Relaxed point defects in As3SbIn4 (Pmn21)

Each is one defect in a periodic cell, named by the atoms that it adds and removes. Nearby atoms may have rearranged, and its site needn't be the most stable one. Unless it was free, the lattice is the bulk crystal's, which may come from another functional.

In in place of one Sb atom (As18In25Sb5, charge +2, atomic moments summing to 1 μB), relaxed in r2SCAN:
48
Lattice="0 7.5973 -7.2176 8.7764 0 -7.2176 -8.7764 -7.5973 -7.2176" pbc="T T T"
Sb 0.031 -1.306 -18.06
As 2.175 2.499 -18.065
In -2.282 -2.623 -17.1
In -0.025 1.33 -17.108
As 2.194 -2.546 -14.468
As 0.003 -6.271 -14.44
As -2.19 -2.54 -14.438
Sb -4.388 1.27 -14.435
Sb 4.387 1.277 -14.421
As -0.01 1.357 -14.448
As 6.589 5.078 -14.427
In 0.013 -1.209 -13.813
In -2.09 -5.006 -13.495
In -4.38 -1.384 -13.509
In -2.116 2.586 -13.469
In 2.102 2.594 -13.485
As -4.296 -1.305 -10.852
In -0.038 -1.195 -10.88
As -6.558 -5.093 -10.838
As -2.211 -5.121 -10.844
As 4.312 -1.318 -10.838
As -2.23 2.523 -10.825
As 2.232 2.543 -10.84
As 6.57 2.508 -10.83
As 4.396 6.256 -10.827
In -4.424 -6.414 -10.026
In -4.389 1.204 -10.006
In 4.386 1.223 -10.017
In -6.438 -2.625 -9.915
In 2.255 5.017 -9.85
In -2.312 -2.725 -9.784
In 0.015 1.504 -9.829
In -2.319 4.992 -9.844
In 2.398 -2.744 -9.75
As -2.185 -2.525 -7.165
As 2.161 -2.504 -7.16
Sb 4.393 1.278 -7.211
As -0.004 1.355 -7.205
As 2.181 5.078 -7.207
In -0.026 -1.171 -6.392
In 0.002 6.392 -6.444
In -6.671 -5.004 -6.289
In -4.415 -1.381 -6.285
In 4.404 -1.362 -6.259
In -2.116 2.618 -6.253
In 2.122 2.609 -6.267
Sb -0.033 -1.249 -3.585
In -0.009 1.411 -2.644

In in place of one Sb atom (As18In25Sb5, charge +4), relaxed in r2SCAN:
48
Lattice="0 7.5973 -7.2176 8.7764 0 -7.2176 -8.7764 -7.5973 -7.2176" pbc="T T T"
As 2.165 2.492 -18.072
Sb 0.007 -1.274 -18.031
In -2.292 -2.642 -17.13
In -0.029 1.378 -17.065
As -2.226 -2.568 -14.457
As 2.24 -2.566 -14.472
Sb -4.404 1.277 -14.463
As 0.008 -6.279 -14.405
Sb 4.395 1.308 -14.422
As -0.007 1.351 -14.413
As 6.603 5.058 -14.419
In 0.006 -1.25 -14.213
In -2.069 -5.01 -13.479
In -4.39 -1.368 -13.543
In -2.134 2.563 -13.513
In 2.101 2.587 -13.5
As -4.382 -1.262 -10.891
As -2.271 2.518 -10.871
As 2.274 2.507 -10.857
As -6.573 -5.101 -10.835
As -2.215 -5.121 -10.835
As 4.415 -1.297 -10.849
As 6.579 2.487 -10.825
As 4.398 6.241 -10.849
In -4.442 -6.435 -10.05
In -4.426 1.215 -9.989
In 4.426 1.209 -9.962
In -6.475 -2.629 -9.935
In -2.647 -2.803 -9.786
In 2.635 -2.812 -9.781
In -0.003 1.858 -9.814
In -2.292 4.975 -9.836
In 2.331 4.981 -9.82
In -0.022 -1.208 -9.243
As -2.156 -2.502 -7.187
As 2.142 -2.492 -7.197
As 0 1.328 -7.224
Sb 4.417 1.278 -7.181
As 2.175 5.058 -7.19
In 0.003 6.383 -6.422
In -6.673 -5.016 -6.288
In 4.426 -1.363 -6.268
In -4.409 -1.331 -6.291
In 2.15 2.593 -6.252
In -2.119 2.616 -6.231
In -0.01 -1.176 -6.149
Sb 0.022 -1.25 -3.417
In -0.003 1.459 -2.596

In in place of one Sb atom (As18In25Sb5, charge -2), relaxed in r2SCAN:
48
Lattice="0 7.5973 -7.2176 8.7764 0 -7.2176 -8.7764 -7.5973 -7.2176" pbc="T T T"
As 2.248 2.511 -18.053
Sb -0.027 -1.254 -18.025
In -2.313 -2.609 -17.077
In -0.005 1.442 -17.125
As -2.163 -2.52 -14.451
As 0.01 1.343 -14.48
As 0.011 -6.266 -14.444
As 2.184 -2.51 -14.449
Sb -4.362 1.259 -14.425
Sb 4.383 1.256 -14.443
As 6.601 5.071 -14.425
In -2.105 -4.988 -13.487
In -4.369 -1.408 -13.475
In 0.013 -1.181 -13.531
In 2.102 2.609 -13.466
In 4.386 6.2 -13.471
In -2.073 2.606 -13.448
As -6.569 -5.083 -10.814
As -2.239 -5.089 -10.844
As -4.403 -1.377 -10.828
In -0.006 -1.28 -10.81
As 4.396 -1.325 -10.809
As -2.21 2.542 -10.796
As 2.178 2.544 -10.807
As 6.555 2.518 -10.82
As 4.381 6.266 -10.82
In -4.388 1.169 -10.067
In 4.344 1.212 -10.054
In -4.388 -6.4 -10.029
In -6.515 -2.598 -9.868
In -2.212 -2.567 -9.91
In 2.197 -2.558 -9.917
In -0.027 1.276 -9.891
In -2.296 5.013 -9.874
In 2.274 5 -9.872
As -2.194 -2.542 -7.216
As 2.214 -2.537 -7.222
As 0.002 1.343 -7.206
Sb 4.39 1.266 -7.223
As 2.182 5.071 -7.208
In 0.009 -1.225 -6.462
In 0.003 6.388 -6.407
In -6.644 -4.98 -6.268
In -2.106 2.584 -6.256
In -4.373 -1.407 -6.244
In 2.101 2.593 -6.248
Sb 0.004 -1.277 -3.621
In -0.016 1.375 -2.669

In in place of one Sb atom (As18In25Sb5, charge +1, atomic moments summing to 0.5 μB), relaxed in r2SCAN:
48
Lattice="0 7.5973 -7.2176 8.7764 0 -7.2176 -8.7764 -7.5973 -7.2176" pbc="T T T"
Sb 0.03 -1.287 -18.067
As 2.163 2.558 -18.085
In -2.291 -2.614 -17.121
In -0.042 1.376 -17.145
As -2.159 -2.525 -14.49
As 2.192 -2.532 -14.527
As -0.009 1.323 -14.508
As 0.002 -6.263 -14.436
Sb -4.378 1.266 -14.428
Sb 4.378 1.267 -14.431
As 6.591 5.074 -14.433
In 0.035 -1.223 -13.683
In -2.097 -4.971 -13.509
In -4.341 -1.402 -13.525
In -2.078 2.556 -13.467
In 2.07 2.557 -13.488
As -2.234 -5.062 -10.855
As -4.273 -1.293 -10.862
In -0.042 -1.218 -10.943
As -6.558 -5.086 -10.832
As 4.299 -1.33 -10.83
As -2.204 2.484 -10.815
As 2.194 2.513 -10.835
As 6.559 2.511 -10.835
As 4.381 6.266 -10.831
In -4.41 -6.399 -10.021
In -4.412 1.223 -10.028
In 4.373 1.221 -10.027
In -6.419 -2.605 -9.941
In -2.322 4.962 -9.855
In 2.253 4.991 -9.855
In 0.015 1.385 -9.769
In -2.242 -2.655 -9.742
In 2.344 -2.691 -9.713
Sb 4.399 1.276 -7.221
As 0 1.357 -7.156
As 2.196 5.074 -7.208
As -2.196 -2.541 -7.119
As 2.163 -2.519 -7.121
In -0.034 -1.181 -6.372
In 0.012 6.391 -6.444
In -6.66 -4.972 -6.319
In -4.439 -1.401 -6.282
In 4.407 -1.363 -6.257
In -2.13 2.612 -6.253
In 2.135 2.606 -6.253
Sb -0.038 -1.254 -3.562
In -0.015 1.417 -2.642

In in place of one Sb atom (As18In25Sb5, charge +3, atomic moments summing to 0.5 μB), loosely relaxed in r2SCAN:
48
Lattice="0 7.5973 -7.2176 8.7764 0 -7.2176 -8.7764 -7.5973 -7.2176" pbc="T T T"
As 2.202 2.417 -18.057
Sb -0.006 -1.305 -18.029
In -2.308 -2.654 -17.085
In -0.012 1.339 -17.061
As 0.019 -6.257 -14.426
As -2.195 -2.543 -14.409
As 2.253 -2.536 -14.411
Sb -4.368 1.294 -14.436
Sb 4.419 1.327 -14.4
As 0.01 1.379 -14.393
As 6.618 5.104 -14.409
In 0.03 -1.212 -14.151
In -2.076 -5.017 -13.491
In -4.372 -1.35 -13.509
In -2.11 2.614 -13.466
In 2.128 2.619 -13.454
As -4.361 -1.31 -10.852
As -2.207 -5.176 -10.84
As -6.56 -5.098 -10.795
As 4.346 -1.315 -10.815
As 2.2 2.497 -10.811
As 6.549 2.482 -10.788
As -2.263 2.556 -10.828
As 4.38 6.214 -10.815
In -4.443 -6.469 -10.023
In -4.375 1.185 -9.977
In 4.359 1.207 -9.971
In -6.494 -2.632 -9.878
In -0.026 -1.268 -9.91
In -2.611 -2.866 -9.779
In 2.492 -2.838 -9.799
In -0.061 1.647 -9.771
In -2.321 5.015 -9.827
In 2.254 4.98 -9.83
As -2.13 -2.482 -7.21
As 2.198 -2.49 -7.189
Sb 4.385 1.301 -7.173
As 2.194 5.107 -7.19
As 0.009 1.416 -7.144
In 0.02 6.417 -6.419
In -6.657 -5.018 -6.274
In -4.354 -1.309 -6.255
In 0.048 -1.124 -6.334
In 4.442 -1.343 -6.246
In -2.104 2.664 -6.197
In 2.144 2.66 -6.216
Sb -0.019 -1.263 -3.547
In -0.016 1.405 -2.626

In in place of one Sb atom (As18In25Sb5, charge -1, atomic moments summing to 0.6 μB), relaxed in r2SCAN:
48
Lattice="0 7.5973 -7.2176 8.7764 0 -7.2176 -8.7764 -7.5973 -7.2176" pbc="T T T"
As 2.229 2.464 -18.071
Sb 0.016 -1.306 -18.042
In -2.307 -2.622 -17.099
In -0.014 1.372 -17.134
As -2.147 -2.513 -14.47
As 2.198 -2.518 -14.483
As 0.009 1.342 -14.491
As 0.011 -6.257 -14.442
Sb -4.36 1.265 -14.425
Sb 4.382 1.273 -14.433
As 6.597 5.085 -14.428
In 0.037 -1.187 -13.591
In -2.097 -4.972 -13.5
In -4.343 -1.403 -13.491
In 2.092 2.609 -13.469
In -2.07 2.593 -13.444
As -2.227 -5.118 -10.853
In -0.008 -1.252 -10.861
As -6.558 -5.087 -10.826
As -4.28 -1.353 -10.834
As 4.282 -1.318 -10.807
As 6.542 2.505 -10.83
As -2.219 2.573 -10.793
As 2.159 2.55 -10.813
As 4.374 6.259 -10.827
In -4.4 -6.413 -10.025
In -4.364 1.182 -10.045
In 4.32 1.228 -10.048
In 2.166 -2.68 -9.85
In -6.428 -2.606 -9.9
In -0.053 1.299 -9.882
In -2.363 5.043 -9.869
In 2.247 5.003 -9.863
In -2.175 -2.67 -9.81
As -2.185 -2.531 -7.158
As 2.19 -2.519 -7.193
Sb 4.395 1.283 -7.225
As 0.003 1.361 -7.207
As 2.196 5.085 -7.202
In 0.005 -1.184 -6.424
In 0.009 6.397 -6.421
In -6.644 -4.977 -6.289
In 4.396 -1.373 -6.261
In -2.105 2.601 -6.26
In 2.11 2.605 -6.256
In -4.402 -1.389 -6.249
Sb -0.032 -1.252 -3.592
In -0.019 1.405 -2.658

In in place of one As atom (As17In25Sb6, charge +2), relaxed in r2SCAN:
48
Lattice="0 7.5973 -7.2176 8.7764 0 -7.2176 -8.7764 -7.5973 -7.2176" pbc="T T T"
Sb 0.002 -1.244 -18.004
As 2.229 2.561 -17.874
In -2.293 -2.619 -17.103
In -0.02 1.433 -17.033
In -0.014 -6.297 -14.586
As 6.533 5.058 -14.498
As -2.162 -2.479 -14.44
As 2.18 -2.486 -14.446
Sb -4.554 1.27 -14.392
Sb 4.381 1.265 -14.447
As -0.029 1.364 -14.398
In 0.012 -1.159 -13.625
In -4.4 -1.378 -13.457
In -2.177 2.6 -13.491
In 2.122 2.632 -13.483
In -2.115 -4.812 -13.213
In 2.074 -4.821 -13.221
As -6.571 -5.075 -10.924
As 6.593 2.539 -10.912
As -4.417 -1.345 -10.826
Sb -0.009 -1.284 -10.818
As 4.393 -1.319 -10.829
As -2.226 2.5 -10.848
As 2.224 2.505 -10.84
As 4.396 6.273 -10.814
As -2.272 -5.049 -10.649
In 4.426 1.23 -10.112
In -4.476 -6.401 -10.002
In -4.376 1.177 -10.031
In 2.263 4.986 -9.959
In -6.501 -2.642 -9.885
In -0.008 1.381 -9.933
In -2.295 4.981 -9.943
In -2.312 -2.54 -9.831
In 2.288 -2.531 -9.822
As 0.065 1.313 -7.285
Sb 4.599 1.286 -7.275
As 2.239 5.054 -7.296
As -2.205 -2.528 -7.211
As 2.218 -2.492 -7.2
In 0.006 -1.233 -6.52
In -2.045 2.554 -6.316
In 2.217 2.558 -6.342
In -0.001 6.001 -6.327
In -4.356 -1.376 -6.239
In 4.394 -1.338 -6.233
Sb -0.014 -1.362 -3.749
In 0.001 1.278 -2.895

In in place of one As atom (As17In25Sb6, charge +4), relaxed in r2SCAN:
48
Lattice="0 7.5973 -7.2176 8.7764 0 -7.2176 -8.7764 -7.5973 -7.2176" pbc="T T T"
Sb 0.002 -1.3 -18.073
In -2.322 -2.617 -17.104
In -0.474 1.189 -17.006
In 2.221 2.483 -16.435
As -0.097 -6.325 -14.506
As -2.185 -2.518 -14.472
As 2.161 -2.494 -14.415
Sb -4.294 1.217 -14.444
Sb 4.368 1.282 -14.4
As 0.014 1.35 -14.397
As 6.611 5.097 -14.392
In -0.034 -1.236 -13.668
In -2.122 -4.975 -13.544
In -4.385 -1.433 -13.52
In -2.109 2.672 -13.474
In 4.435 6.228 -13.445
In 2.077 2.673 -13.262
As -2.315 -5.012 -10.897
As -4.405 -1.39 -10.869
Sb -0.101 -1.256 -10.861
As 6.576 2.532 -10.865
As -6.596 -5.062 -10.806
As 4.477 -1.337 -10.85
As -2.096 2.58 -10.822
As 4.384 6.261 -10.815
As 2.271 2.529 -10.696
In -4.451 -6.407 -10.073
In 4.456 1.206 -9.998
In -3.859 0.935 -9.93
In -6.519 -2.596 -9.848
In -2.323 -2.625 -9.816
In 2.265 -2.134 -9.802
In 0.06 1.377 -9.831
In -2.246 5.011 -9.781
In 2.286 5.038 -9.818
As -2.192 -2.485 -7.205
As 2.183 -2.488 -7.184
As 0.003 1.322 -7.206
Sb 4.371 1.263 -7.202
As 2.186 5.056 -7.188
In -6.678 -5.063 -6.874
In -0.037 -1.181 -6.395
In 0.036 6.376 -6.45
In -4.408 -1.433 -6.268
In -2.065 2.643 -6.275
In 2.102 2.595 -6.24
Sb 0.008 -1.307 -3.608
In -0.04 1.351 -2.733

In in place of one As atom (As17In25Sb6, charge -2), relaxed in r2SCAN:
48
Lattice="0 7.5973 -7.2176 8.7764 0 -7.2176 -8.7764 -7.5973 -7.2176" pbc="T T T"
Sb -0.031 -1.276 -18.071
In 2.206 2.519 -18.066
In -2.257 -2.603 -17.056
In -0.023 1.386 -17.033
As -0.006 -6.271 -14.529
As 2.2 -2.465 -14.539
Sb -4.409 1.289 -14.467
Sb 4.429 1.253 -14.457
As -2.14 -2.531 -14.406
As -0.041 1.299 -14.364
As 6.589 5.089 -14.434
In 0.047 -1.224 -13.571
In -2.076 -5.025 -13.478
In 2.066 -4.924 -13.539
In -4.355 -1.364 -13.49
In 2.117 2.581 -13.516
In -2.124 2.583 -13.422
In 4.4 6.221 -13.429
As -2.241 -5.175 -10.839
As -6.615 -5.065 -10.83
As -4.282 -1.422 -10.843
Sb 0.036 -1.26 -10.75
As 4.383 -1.254 -10.817
As -2.185 2.53 -10.776
As 2.217 2.526 -10.838
As 6.55 2.555 -10.839
As 4.403 6.258 -10.788
In -4.38 1.137 -10.092
In -4.442 -6.383 -10.047
In -6.49 -2.543 -9.958
In 4.394 1.25 -10.043
In -2.224 -2.711 -9.883
In -0.001 1.411 -9.88
In -2.344 5.008 -9.87
In 2.271 4.993 -9.883
In 2.335 -2.602 -9.781
As -2.183 -2.548 -7.211
As 0 1.334 -7.214
Sb 4.391 1.273 -7.213
As 2.192 5.082 -7.22
As 2.189 -2.484 -7.124
In -0.018 -1.213 -6.408
In -0.001 6.413 -6.449
In -4.386 -1.377 -6.254
In -2.114 2.611 -6.266
In 2.106 2.607 -6.258
Sb -0.027 -1.285 -3.596
In -0.061 1.38 -2.709

In in place of one As atom (As17In25Sb6, charge +1, atomic moments summing to 0.5 μB), relaxed in r2SCAN:
48
Lattice="0 7.5973 -7.2176 8.7764 0 -7.2176 -8.7764 -7.5973 -7.2176" pbc="T T T"
Sb -0.004 -1.265 -18.019
As 2.208 2.555 -17.903
In -2.289 -2.618 -17.095
In -0.025 1.399 -17.036
In -0.025 -6.396 -14.592
Sb 4.381 1.255 -14.455
As 6.562 4.99 -14.476
As -2.184 -2.418 -14.435
As 2.174 -2.435 -14.447
Sb -4.634 1.291 -14.383
As -0.05 1.402 -14.394
In 0.005 -1.119 -13.636
In -4.445 -1.368 -13.473
In -2.228 2.598 -13.489
In 2.128 2.627 -13.474
In 4.449 6.228 -13.455
In 1.944 -4.764 -13.257
In -2 -4.757 -13.242
As -6.55 -5.066 -10.938
As 6.574 2.541 -10.925
As -4.416 -1.342 -10.833
Sb -0.007 -1.294 -10.822
As 4.391 -1.332 -10.819
As -2.223 2.501 -10.842
As 2.229 2.499 -10.828
As 4.395 6.272 -10.811
As -2.262 -5.055 -10.67
In 4.432 1.215 -10.083
In -4.473 -6.398 -9.996
In -4.387 1.182 -10.043
In -6.511 -2.63 -9.887
In -0.006 1.369 -9.92
In -2.289 4.981 -9.91
In 2.264 4.987 -9.934
In -2.318 -2.555 -9.836
In 2.283 -2.552 -9.815
As 0.093 1.278 -7.271
Sb 4.686 1.263 -7.253
As 2.229 4.993 -7.277
As -2.212 -2.528 -7.21
As 2.237 -2.493 -7.188
In 0.012 -1.261 -6.49
In 2.275 2.52 -6.358
In 0.004 6.125 -6.391
In -2.037 2.522 -6.334
In -4.365 -1.37 -6.235
Sb -0.013 -1.334 -3.713
In 0.005 1.342 -2.898

In in place of one As atom (As17In25Sb6, charge +3, atomic moments summing to 0.5 μB), relaxed in r2SCAN:
48
Lattice="0 7.5973 -7.2176 8.7764 0 -7.2176 -8.7764 -7.5973 -7.2176" pbc="T T T"
Sb -0.012 -1.315 -18.07
In -2.311 -2.612 -17.081
In -0.197 1.245 -17.022
In 2.379 2.51 -16.857
As -0.138 -6.322 -14.485
As -2.192 -2.522 -14.445
As 2.124 -2.469 -14.408
Sb -4.346 1.229 -14.396
As -0.07 1.331 -14.361
Sb 4.316 1.294 -14.45
As 6.57 5.109 -14.39
In -0.07 -1.206 -13.596
In -2.16 -4.971 -13.484
In -4.404 -1.442 -13.518
In -2.138 2.659 -13.443
In 1.998 2.672 -13.389
As -4.371 -1.45 -10.86
As 4.503 -1.251 -10.874
As 6.578 2.549 -10.862
As -6.579 -5.082 -10.781
As -2.233 -5.09 -10.841
Sb -0.029 -1.299 -10.793
As 2.258 2.537 -10.791
As -2.089 2.569 -10.799
As 4.386 6.264 -10.782
In -4.412 -6.404 -10.032
In 4.437 1.266 -10.002
In -3.812 0.877 -9.938
In -2.267 -2.684 -9.809
In -6.534 -2.603 -9.85
In 2.379 -2.221 -9.779
In 0.096 1.363 -9.833
In -2.276 5.02 -9.787
In 2.275 5.012 -9.839
As -2.206 -2.492 -7.189
As 2.159 -2.444 -7.15
As -0.027 1.342 -7.201
Sb 4.346 1.278 -7.197
As 2.166 5.048 -7.2
In -6.73 -5.037 -6.856
In -0.059 -1.163 -6.381
In 0.014 6.361 -6.443
In -4.426 -1.411 -6.284
In -2.124 2.646 -6.285
In 4.398 -1.353 -6.196
In 2.077 2.595 -6.217
Sb -0.003 -1.301 -3.589
In -0.045 1.357 -2.713

In in place of one As atom (As17In25Sb6, charge -1, atomic moments summing to 0.6 μB), relaxed in r2SCAN:
48
Lattice="0 7.5973 -7.2176 8.7764 0 -7.2176 -8.7764 -7.5973 -7.2176" pbc="T T T"
Sb -0.009 -1.191 -18.057
In 2.181 2.51 -18.088
In -2.246 -2.575 -17.065
In -0.114 1.49 -17.006
As -0.026 -6.289 -14.546
As 2.201 -2.506 -14.532
Sb -4.402 1.279 -14.478
As -2.149 -2.533 -14.415
Sb 4.425 1.228 -14.422
As -0.041 1.296 -14.36
As 6.602 5.076 -14.425
In 0.049 -1.247 -13.614
In -2.081 -5.024 -13.497
In -4.357 -1.362 -13.495
In 2.118 2.557 -13.494
In -2.127 2.579 -13.433
In 4.425 6.223 -13.428
As -2.309 -5.126 -10.858
As -6.623 -5.038 -10.839
As -4.317 -1.32 -10.843
Sb 0.028 -1.309 -10.791
As 4.394 -1.335 -10.819
As -2.117 2.522 -10.789
As 2.24 2.502 -10.83
As 6.551 2.561 -10.845
As 4.401 6.259 -10.79
In -4.476 -6.387 -10.051
In -6.487 -2.527 -9.954
In -4.317 1.238 -10.043
In 4.405 1.207 -10.039
In -2.28 -2.662 -9.892
In 0.046 1.366 -9.872
In -2.29 4.993 -9.857
In 2.282 4.975 -9.873
In 2.309 -2.554 -9.7
As -2.181 -2.556 -7.223
As 0.004 1.323 -7.218
Sb 4.388 1.265 -7.218
As 2.196 5.078 -7.216
As 2.194 -2.499 -7.084
In -6.723 -4.982 -6.355
In -0.034 -1.214 -6.409
In 0.007 6.406 -6.446
In -4.389 -1.42 -6.263
In -2.109 2.6 -6.268
In 2.107 2.603 -6.266
Sb -0.002 -1.281 -3.601
In -0.058 1.387 -2.724

Sb in place of one In atom (As18In23Sb7, charge -2), loosely relaxed in r2SCAN:
48
Lattice="0 7.5973 -7.2176 8.7764 0 -7.2176 -8.7764 -7.5973 -7.2176" pbc="T T T"
Sb 0.023 -1.275 -18.052
As 2.158 2.447 -17.991
In -2.229 -2.591 -17.062
In -0.072 1.341 -17.023
Sb 4.381 1.282 -14.459
As 6.63 5.116 -14.498
As 0.014 -6.247 -14.42
As -2.153 -2.527 -14.403
As 2.089 -2.492 -14.442
Sb -4.402 1.267 -14.417
As -0.009 1.3 -14.356
In 2.118 -4.944 -13.468
In -4.385 -1.417 -13.541
In -2.111 2.602 -13.479
In 4.412 6.193 -13.467
In -2.093 -5.004 -13.434
In -0.049 -1.205 -13.428
In 2.1 2.601 -13.436
As -4.343 -1.434 -10.879
As -6.594 -5.065 -10.822
As -2.225 -5.079 -10.783
As 4.419 -1.281 -10.788
As -2.225 2.52 -10.835
As 2.15 2.507 -10.794
As 6.563 2.554 -10.835
As 4.433 6.252 -10.8
Sb 0.294 -1.469 -10.652
In -4.408 1.085 -10.139
In -4.424 -6.382 -10.046
In -0.066 1.244 -9.964
In 4.368 1.27 -9.998
In -2.142 5.066 -9.971
In -6.489 -2.607 -9.862
In -2.165 -2.555 -9.91
In 2.288 4.986 -9.896
Sb 3.513 -3.316 -9.319
As -0.03 1.401 -7.274
As -2.262 -2.532 -7.232
As 2.145 -2.498 -7.18
As 2.175 5.07 -7.243
Sb 4.384 1.281 -7.148
In -0.116 -1.144 -6.594
In 0.011 6.399 -6.443
In -4.467 -1.395 -6.263
In 2.082 2.602 -6.264
In -2.114 2.653 -6.286
Sb 0.106 -1.204 -3.743
In -0.03 1.418 -2.661

Sb in place of one In atom (As18In23Sb7, charge -4), loosely relaxed in r2SCAN:
48
Lattice="0 7.5973 -7.2176 8.7764 0 -7.2176 -8.7764 -7.5973 -7.2176" pbc="T T T"
As 1.927 0.852 -18.439
Sb -0.229 -1.44 -18.036
In -2.473 -2.688 -17.002
In -0.171 1.261 -17.023
As 2.177 -2.405 -14.529
As 0.076 -6.124 -14.418
As -2.18 -2.459 -14.365
Sb 4.371 1.318 -14.405
Sb -4.354 1.365 -14.399
As 0.039 1.375 -14.393
As 6.548 5.178 -14.436
In -2.104 -4.975 -13.472
In 0.031 -1.146 -13.487
In 2.124 2.793 -13.476
In -4.369 -1.288 -13.377
In -2.043 2.679 -13.433
In 2.211 -4.826 -13.314
As -2.219 -5.06 -10.812
As -6.551 -4.884 -10.786
As 4.175 -1.529 -10.825
As 6.504 2.518 -10.83
As -2.057 2.617 -10.786
As 2.225 2.593 -10.799
As 4.317 6.336 -10.788
Sb 0.343 -1.384 -10.685
As -4.163 -1.202 -10.741
Sb 2.551 -3.891 -10.612
In 4.368 1.061 -10.137
In -4.433 -6.294 -9.999
In -4.415 1.487 -10.023
In -2.082 -2.528 -9.879
In -6.453 -2.272 -9.937
In 0.054 1.344 -9.881
In -2.356 5.108 -9.894
In 2.204 5.056 -9.814
As 2.179 -2.447 -7.447
As -2.123 -2.451 -7.196
Sb 4.375 1.338 -7.242
As 0.003 1.398 -7.19
As 2.176 5.177 -7.142
In 0.101 -1.186 -6.38
In -0.035 6.513 -6.391
In 4.271 -1.346 -6.256
In -2.122 2.691 -6.277
In -4.369 -1.363 -6.232
In 2.107 2.668 -6.225
Sb -0.039 -1.129 -3.546
In 0.001 1.561 -2.634

Sb in place of one In atom (As18In23Sb7, charge -1, atomic moments summing to 0.5 μB), loosely relaxed in r2SCAN:
48
Lattice="0 7.5973 -7.2176 8.7764 0 -7.2176 -8.7764 -7.5973 -7.2176" pbc="T T T"
Sb 0.03 -1.273 -18.045
As 2.165 2.434 -18.024
In -2.227 -2.601 -17.057
In -0.071 1.345 -17.022
Sb 4.377 1.285 -14.465
As 6.619 5.113 -14.479
As 0.008 -6.248 -14.436
As -2.158 -2.526 -14.4
As 2.106 -2.49 -14.438
Sb -4.396 1.265 -14.422
As -0.002 1.309 -14.368
In -4.39 -1.415 -13.521
In -2.107 2.609 -13.488
In -2.092 -5.002 -13.441
In -0.045 -1.201 -13.438
In 2.101 2.605 -13.431
In 4.413 6.207 -13.445
As -4.345 -1.429 -10.867
As -6.589 -5.07 -10.83
As -2.219 -5.077 -10.791
As 4.43 -1.287 -10.814
As -2.227 2.513 -10.845
As 2.159 2.503 -10.793
As 6.558 2.539 -10.838
As 4.439 6.256 -10.789
Sb 0.308 -1.459 -10.664
In -4.402 1.087 -10.121
In -4.417 -6.38 -10.036
In -0.067 1.243 -9.962
In 4.364 1.26 -9.997
In -6.485 -2.612 -9.86
In -2.154 -2.548 -9.928
In -2.159 5.043 -9.949
In 2.301 4.981 -9.888
Sb 3.433 -3.289 -9.332
As -2.249 -2.528 -7.25
As -0.029 1.395 -7.282
As 2.138 -2.484 -7.151
Sb 4.386 1.278 -7.166
As 2.168 5.076 -7.236
In -0.127 -1.133 -6.545
In 0.006 6.408 -6.432
In -6.659 -4.949 -6.278
In -4.45 -1.387 -6.281
In -2.118 2.643 -6.287
In 2.084 2.606 -6.271
Sb 0.095 -1.229 -3.712
In -0.025 1.407 -2.668

Sb in place of one In atom (As18In23Sb7, charge -3, atomic moments summing to 0.5 μB), loosely relaxed in r2SCAN:
48
Lattice="0 7.5973 -7.2176 8.7764 0 -7.2176 -8.7764 -7.5973 -7.2176" pbc="T T T"
As 2.034 1.026 -18.465
Sb -0.145 -1.394 -18.022
In -2.4 -2.681 -17.035
In -0.083 1.278 -16.975
As 2.204 -2.381 -14.561
As 0.079 -6.116 -14.416
As -2.178 -2.466 -14.385
Sb -4.398 1.367 -14.407
Sb 4.356 1.366 -14.381
As 6.566 5.186 -14.419
As 0.028 1.379 -14.347
In -2.09 -4.968 -13.464
In 0.04 -1.177 -13.546
In 2.097 2.816 -13.457
In -4.358 -1.287 -13.384
In -2.096 2.666 -13.447
In 2.191 -4.756 -13.315
As 4.257 -1.401 -10.854
As -2.192 -5.135 -10.804
As -6.569 -4.976 -10.811
As 6.496 2.5 -10.834
As -2.191 2.583 -10.79
As 2.162 2.595 -10.788
As 4.341 6.296 -10.789
Sb 0.287 -1.414 -10.733
As -4.169 -1.29 -10.746
Sb 2.55 -3.589 -10.613
In 4.319 1.153 -10.067
In -4.427 -6.345 -10.002
In -6.433 -2.418 -9.975
In -4.45 1.355 -9.97
In -2.107 -2.634 -9.869
In -0.015 1.332 -9.872
In -2.347 5.088 -9.87
In 2.222 5.057 -9.796
As 2.175 -2.441 -7.459
As -2.125 -2.458 -7.195
Sb 4.38 1.334 -7.21
As -0.01 1.392 -7.198
As 2.183 5.177 -7.133
In 0.098 -1.189 -6.382
In -0.018 6.524 -6.388
In 4.274 -1.363 -6.254
In -4.354 -1.326 -6.274
In -2.11 2.699 -6.273
In 2.098 2.667 -6.248
Sb -0.032 -1.172 -3.545
In -0.027 1.511 -2.622

As in place of one In atom (As19In23Sb6, charge -2), loosely relaxed in r2SCAN:
48
Lattice="0 7.5973 -7.2176 8.7764 0 -7.2176 -8.7764 -7.5973 -7.2176" pbc="T T T"
Sb -0.043 -1.331 -18.113
As 2.241 2.46 -18.067
As -0.054 1.329 -17.629
In -2.325 -2.587 -17.052
As -0.02 1.388 -14.705
As 0.035 -6.245 -14.409
As -2.15 -2.487 -14.407
As 2.145 -2.471 -14.421
Sb -4.329 1.303 -14.429
Sb 4.364 1.279 -14.372
As 6.571 5.068 -14.42
In -0.002 -1.043 -13.658
In -2.11 -4.992 -13.512
In -4.359 -1.343 -13.452
In 1.986 2.543 -13.454
In -1.981 2.566 -13.422
As -2.27 -5.125 -10.888
As -6.587 -5.008 -10.782
As 4.373 -1.367 -10.814
As -4.332 -1.333 -10.784
Sb 0.02 -1.296 -10.817
As -2.164 2.528 -10.765
As 2.217 2.51 -10.792
As 6.562 2.523 -10.777
As 4.361 6.258 -10.827
In 4.38 1.174 -10.07
In -4.439 -6.395 -10.044
In -4.344 1.215 -9.994
In 2.282 -2.68 -9.857
In -2.242 -2.663 -9.834
In -6.494 -2.517 -9.847
In 0.017 1.364 -9.844
In -2.305 4.998 -9.842
In 2.275 4.976 -9.841
As -2.18 -2.527 -7.185
As 2.166 -2.545 -7.197
As 0.01 1.331 -7.174
Sb 4.375 1.259 -7.231
As 2.214 5.097 -7.197
In -0.003 6.38 -6.475
In 0.001 -1.216 -6.385
In -6.601 -4.958 -6.264
In -4.391 -1.389 -6.261
In 4.365 -1.39 -6.272
In -2.11 2.59 -6.223
In 2.117 2.621 -6.226
Sb -0.006 -1.258 -3.55
In -0.001 1.418 -2.629
